Relaxed structures: Si0.9375Sn0.0625/Si0.25Ge0.75 on Ge(001)

Each layer is strained to the substrate's lattice, and an alloy is one quasirandom cell.

A superlattice of the two layers (Ge38Si56Sn2), relaxed in r2SCAN:
96
Lattice="7.9903 0 0 0 7.9903 0 0 0 32.7861" pbc="T T T"
Si 4.001 0.017 0.723
Si 4.011 3.976 0.698
Si 7.973 3.996 0.725
Si 7.983 7.987 0.748
Si 2.006 3.998 1.988
Si 2.005 7.984 2.043
Si 5.984 0.002 2.062
Si 5.983 3.991 2.054
Si 2.008 2.027 3.318
Si 2.003 5.96 3.338
Si 5.98 1.998 3.379
Si 5.984 5.99 3.385
Si 0.025 2.017 4.632
Si 3.967 2.016 4.69
Si 0.022 5.969 4.676
Si 3.97 5.971 4.695
Si 0.115 0.025 5.909
Si 0.005 3.963 6.011
Si 3.872 7.989 5.963
Si 3.989 3.993 6.062
Si 1.967 0.022 7.358
Sn 6.012 0.021 7.371
Si 1.973 3.977 7.365
Si 6.018 3.966 7.371
Si 1.879 5.992 8.635
Si 1.99 2.005 8.74
Si 6.121 5.865 8.742
Si 5.994 2.117 8.846
Si 0.02 2.023 10.116
Si 3.972 2.029 10.123
Si 0.031 5.968 10.111
Sn 3.973 5.973 10.111
Si 0.004 0.006 11.42
Si 3.995 0.123 11.517
Si 0.036 3.991 11.47
Si 3.967 3.881 11.573
Si 1.98 0.028 12.794
Si 6.014 0.025 12.784
Si 6.017 3.975 12.798
Si 1.978 3.972 12.858
Si 6.024 1.995 14.134
Si 1.997 6.009 14.114
Si 5.996 6 14.092
Si 1.97 1.985 14.169
Si 4.009 1.992 15.431
Si 4.002 6.002 15.416
Si 7.986 6.005 15.428
Si 7.979 1.989 15.481
Ge 4.004 4.002 16.782
Ge 7.984 4.007 16.798
Ge 4.01 7.987 16.801
Ge 7.977 7.983 16.829
Ge 2.007 0.006 18.218
Ge 2 3.995 18.199
Ge 5.992 4.026 18.228
Ge 5.985 7.965 18.263
Ge 2.02 2.008 19.641
Ge 5.971 2.015 19.645
Ge 1.998 5.989 19.609
Si 5.993 5.981 19.627
Si 3.997 2.033 21.024
Ge 4.017 5.959 20.997
Ge 7.969 5.986 21.016
Ge 7.989 2.005 21.057
Ge 4.004 0.021 22.359
Si 0.018 4.009 22.412
Si 3.976 3.978 22.384
Si 7.983 7.976 22.388
Si 2.003 4 23.723
Ge 1.977 7.984 23.745
Ge 5.985 4.023 23.753
Ge 6.014 7.961 23.775
Ge 1.992 2.031 25.123
Ge 5.998 2.003 25.148
Ge 2.025 5.958 25.138
Si 5.967 5.985 25.163
Ge 3.994 2.002 26.543
Si 4.017 5.986 26.512
Ge 7.968 5.977 26.524
Ge 0.002 2.01 26.556
Ge 4.005 4.032 27.926
Ge 0 7.982 27.942
Ge 3.996 7.951 27.911
Ge 7.982 4 27.973
Ge 2.007 7.981 29.345
Ge 2.01 4.002 29.354
Ge 5.98 4.021 29.384
Ge 5.984 7.96 29.354
Ge 2.032 1.993 30.769
Ge 5.958 1.985 30.767
Ge 1.997 5.995 30.767
Si 5.992 6.001 30.751
Ge 4.03 5.999 32.145
Si 4 1.989 32.17
Ge 7.985 1.99 32.162
Ge 7.954 5.998 32.153
